Relaxed crystal structures

MoS3 (P-3m1), relaxed in r2SCAN+rVV10:
{"group": "P-3m1", "cell": {"a": 3.156, "c": 17.235}, "sites": [["Mo", "2c", 0, 0, 0.1824], ["S", "2d", "1/3", "2/3", 0.0918], ["S", "2d", "1/3", "2/3", 0.273], ["S", "2d", "1/3", "2/3", 0.5444]]}

MoS3 (Cm), relaxed in r2SCAN+rVV10:
{"group": "Cm", "cell": {"a": 10.995, "b": 12.685, "c": 10.529, "beta": 95.91}, "sites": [["Mo", "2a", -0.0006, 0, -0.0012], ["Mo", "2a", 0.5, 0, 0], ["Mo", "4b", -0.0001, 0.2499, -0.0009], ["Mo", "4b", 0.2497, 0.1249, -0.0015], ["Mo", "4b", 0.2494, 0.3752, -0.0014], ["S", "2a", 0.1805, 0, 0.1469], ["S", "2a", 0.681, 0, 0.1479], ["S", "4b", 0.1817, 0.2501, 0.1469], ["S", "4b", 0.4309, 0.1253, 0.1483], ["S", "4b", 0.4305, 0.3748, 0.1471], ["S", "2a", 0.1514, 0, 0.8497], ["S", "2a", 0.6511, 0, 0.8501], ["S", "4b", 0.1516, 0.2499, 0.8497], ["S", "4b", 0.4028, 0.1247, 0.8512], ["S", "4b", 0.401, 0.375, 0.8507], ["S", "2a", 0.3284, 0, 0.4741], ["S", "2a", 0.8858, 0, 0.4425], ["S", "4b", 0.1055, 0.1828, 0.444], ["S", "4b", 0.2604, 0.1327, 0.5537], ["S", "4b", 0.9578, 0.1329, 0.5326]]}

MoS3 (P-1), relaxed in r2SCAN+rVV10:
{"group": "P-1", "cell": {"a": 5.02, "b": 6.518, "c": 9.056, "alpha": 89.87, "beta": 99.77, "gamma": 90.12}, "sites": [["Mo", "2i", 0.257, 0.155, 0.6557], ["Mo", "2i", 0.2581, 0.591, 0.6608], ["S", "2i", 0.765, 0.1312, 0.5326], ["S", "2i", 0.7604, 0.6188, 0.5541], ["S", "2i", 0.4774, 0.1249, 0.1937], ["S", "2i", 0.4475, 0.6305, 0.1679], ["S", "2i", 0.8732, 0.1245, 0.1754], ["S", "2i", 0.9145, 0.6317, 0.1618]]}

MoS3 (P1), relaxed in r2SCAN+rVV10:
{"group": "P1", "cell": {"a": 5.495, "b": 6.343, "c": 19.689, "alpha": 89.81, "beta": 98.36, "gamma": 89.92}, "sites": [["Mo", "1a", 0, 0, 0.1548], ["Mo", "1a", -0.001, 0.4998, 0.1547], ["Mo", "1a", 0.4999, 0.2493, 0.1544], ["Mo", "1a", 0.4996, 0.75, 0.1548], ["Mo", "1a", 0.1662, 0.0036, 0.8355], ["Mo", "1a", 0.1672, 0.5033, 0.8352], ["Mo", "1a", 0.6663, 0.2526, 0.8349], ["Mo", "1a", 0.6664, 0.7531, 0.835], ["S", "1a", 0.2912, 0.0003, 0.0747], ["S", "1a", 0.2911, 0.5009, 0.0747], ["S", "1a", 0.7918, 0.2506, 0.0747], ["S", "1a", 0.7912, 0.751, 0.0749], ["S", "1a", 0.3751, -0.0002, 0.2347], ["S", "1a", 0.3737, 0.4976, 0.2338], ["S", "1a", 0.8746, 0.249, 0.2348], ["S", "1a", 0.8748, 0.7494, 0.2347], ["S", "1a", -0.126, 0.0021, 0.915], ["S", "1a", -0.1253, 0.5019, 0.9149], ["S", "1a", 0.3754, 0.2526, 0.9151], ["S", "1a", 0.3752, 0.7524, 0.9152], ["S", "1a", -0.2079, 0.0034, 0.755], ["S", "1a", -0.2068, 0.5034, 0.7554], ["S", "1a", 0.2908, 0.2535, 0.7552], ["S", "1a", 0.2906, 0.7558, 0.7556], ["S", "1a", 0.4348, 0.5619, 0.6082], ["S", "1a", 0.7115, 0.5567, 0.4013], ["S", "1a", 0.8051, 0.2342, 0.5396], ["S", "1a", 0.3095, 0.8576, 0.4671], ["S", "1a", 0.4868, 0.2514, 0.5821], ["S", "1a", 0.7231, 0.2487, 0.4341], ["S", "1a", 0.1569, 0.6877, 0.5393], ["S", "1a", 0.351, 0.6594, 0.3873]]}

MoS3 (P-1), relaxed in r2SCAN+rVV10:
{"group": "P-1", "cell": {"a": 5.493, "b": 6.343, "c": 38.045, "alpha": 88.95, "beta": 90.82, "gamma": 89.85}, "sites": [["Mo", "2i", 0.8582, 0.7232, 0.2454], ["Mo", "2i", 0.8571, 0.2231, 0.2453], ["Mo", "2i", 0.3581, 0.9725, 0.2453], ["Mo", "2i", 0.3578, 0.4732, 0.2455], ["Mo", "2i", 0.1748, 0.7409, 0.0818], ["Mo", "2i", 0.1748, 0.2409, 0.0818], ["Mo", "2i", 0.6748, 0.9909, 0.0818], ["Mo", "2i", 0.6748, 0.4909, 0.0818], ["S", "2i", 0.1954, 0.7191, 0.2864], ["S", "2i", 0.1943, 0.2175, 0.286], ["S", "2i", 0.6954, 0.9685, 0.2864], ["S", "2i", 0.6958, 0.4693, 0.2864], ["S", "2i", 0.1872, 0.7273, 0.2045], ["S", "2i", 0.187, 0.2278, 0.2045], ["S", "2i", 0.6872, 0.9776, 0.2044], ["S", "2i", 0.6867, 0.4779, 0.2045], ["S", "2i", 0.8456, 0.7362, 0.1227], ["S", "2i", 0.8456, 0.2362, 0.1227], ["S", "2i", 0.3456, 0.9862, 0.1227], ["S", "2i", 0.3456, 0.4862, 0.1227], ["S", "2i", 0.8374, 0.7453, 0.0409], ["S", "2i", 0.8374, 0.2453, 0.0409], ["S", "2i", 0.3374, 0.9953, 0.0409], ["S", "2i", 0.3374, 0.4953, 0.0409], ["S", "2i", 0.2212, 0.2262, 0.4803], ["S", "2i", 0.493, 0.2457, 0.369], ["S", "2i", 0.5787, 0.9005, 0.4356], ["S", "2i", 0.0874, 0.5357, 0.4107], ["S", "2i", 0.2665, 0.9177, 0.4645], ["S", "2i", 0.4927, 0.9313, 0.383], ["S", "2i", 0.9414, 0.3582, 0.4509], ["S", "2i", 0.1361, 0.3501, 0.3678]]}

MoS3 (Pc), relaxed in r2SCAN+rVV10:
{"group": "Pc", "cell": {"a": 5.518, "b": 27.148, "c": 6.371, "beta": 90.5}, "sites": [["Mo", "2a", 0, 0, 0], ["Mo", "2a", 0.1664, 0.2288, 0.2494], ["Mo", "2a", 0.1669, 0.2287, 0.749], ["Mo", "2a", 0.5, 0, 0.25], ["Mo", "2a", 0.6667, 0.2287, 0], ["Mo", "2a", 0.6666, 0.2287, 0.4997], ["S", "2a", 0, 0.1716, 0.9989], ["S", "2a", 0.0005, 0.2859, 0.9979], ["S", "2a", 0.164, 0.4552, 0.7985], ["S", "2a", 0.1667, 0.0572, 0.2504], ["S", "2a", 0.1667, 0.0572, 0.7504], ["S", "2a", 0.1719, 0.4202, 0.085], ["S", "2a", 0.2722, 0.4002, 0.5996], ["S", "2a", 0.4993, 0.2861, 0.2498], ["S", "2a", 0.4997, 0.1716, 0.2494], ["S", "2a", 0.5003, 0.1715, 0.7494], ["S", "2a", 0.5007, 0.2857, 0.7501], ["S", "2a", 0.6413, 0.4104, 0.6037], ["S", "2a", 0.6667, 0.0572, 0.0004], ["S", "2a", 0.6667, 0.0572, 0.5004], ["S", "2a", 0.7073, 0.4529, 0.3469], ["S", "2a", 0.8223, 0.3994, 0.1359], ["S", "2a", 0.9995, 0.2858, 0.4988], ["S", "2a", 0.9998, 0.1715, 0.4987]]}

MoS3 (P-1), relaxed in r2SCAN:
{"group": "P-1", "cell": {"a": 5.518, "b": 6.371, "c": 39.97, "alpha": 88.84, "beta": 88.25, "gamma": 89.91}, "sites": [["Mo", "2i", 0.7797, 0.7193, 0.2438], ["Mo", "2i", 0.7792, 0.2192, 0.2439], ["Mo", "2i", 0.2796, 0.9691, 0.2439], ["Mo", "2i", 0.2795, 0.4693, 0.2439], ["Mo", "2i", 0.1487, 0.7397, 0.0813], ["Mo", "2i", 0.1487, 0.2397, 0.0813], ["Mo", "2i", 0.6487, 0.9897, 0.0813], ["Mo", "2i", 0.6487, 0.4897, 0.0813], ["S", "2i", 0.1041, 0.7145, 0.2828], ["S", "2i", 0.1038, 0.2141, 0.2827], ["S", "2i", 0.6045, 0.964, 0.2827], ["S", "2i", 0.6045, 0.4648, 0.2827], ["S", "2i", 0.1217, 0.7241, 0.205], ["S", "2i", 0.1214, 0.2243, 0.205], ["S", "2i", 0.6214, 0.9743, 0.205], ["S", "2i", 0.6212, 0.4742, 0.205], ["S", "2i", 0.8068, 0.7347, 0.1202], ["S", "2i", 0.8068, 0.2347, 0.1202], ["S", "2i", 0.3068, 0.9847, 0.1202], ["S", "2i", 0.3068, 0.4847, 0.1202], ["S", "2i", 0.824, 0.7445, 0.0424], ["S", "2i", 0.824, 0.2445, 0.0424], ["S", "2i", 0.324, 0.9945, 0.0424], ["S", "2i", 0.324, 0.4945, 0.0424], ["S", "2i", 0.2346, 0.2197, 0.4794], ["S", "2i", 0.4315, 0.2176, 0.3659], ["S", "2i", 0.5679, 0.9016, 0.4306], ["S", "2i", 0.0673, 0.5122, 0.4136], ["S", "2i", 0.2801, 0.9134, 0.4643], ["S", "2i", 0.4428, 0.9109, 0.3827], ["S", "2i", 0.9436, 0.3443, 0.455], ["S", "2i", 0.0814, 0.3246, 0.3723]]}

MoS3 (C2), relaxed in r2SCAN+rVV10:
{"group": "C2", "cell": {"a": 5.465, "b": 9.562, "c": 37.827, "beta": 91.69}, "sites": [["Mo", "4c", 0.0143, 0, 0.0828], ["Mo", "4c", 0.0143, 0.3333, 0.0828], ["Mo", "4c", 0.0143, 0.6667, 0.0828], ["Mo", "4c", 0.1192, 0.1668, 0.7526], ["Mo", "4c", 0.1198, 0.4998, 0.7526], ["Mo", "4c", 0.1198, 0.8334, 0.7525], ["S", "4c", 0.0381, 0.6667, 0.2062], ["S", "4c", 0.0378, 0.9999, 0.2062], ["S", "4c", 0.0384, 0.3334, 0.2062], ["S", "4c", 0.0546, 0.3336, 0.2887], ["S", "4c", 0.0548, 0.0004, 0.2886], ["S", "4c", 0.0554, 0.6661, 0.2883], ["S", "4c", 0.1047, 0.8267, 0.3733], ["S", "4c", 0.1139, 0.166, 0.4141], ["S", "4c", 0.1195, 0.5762, 0.4794], ["S", "4c", 0.1277, 0.9172, 0.5207], ["S", "4c", 0.1432, 0.3239, 0.5853], ["S", "4c", 0.1434, 0.1667, 0.876], ["S", "4c", 0.1434, 0.5, 0.876], ["S", "4c", 0.1434, 0.8333, 0.876], ["S", "4c", 0.1522, 0.6681, 0.6275], ["S", "4c", 0.1602, 0.1667, 0.9583], ["S", "4c", 0.1602, 0.5, 0.9583], ["S", "4c", 0.1602, 0.8333, 0.9583]]}
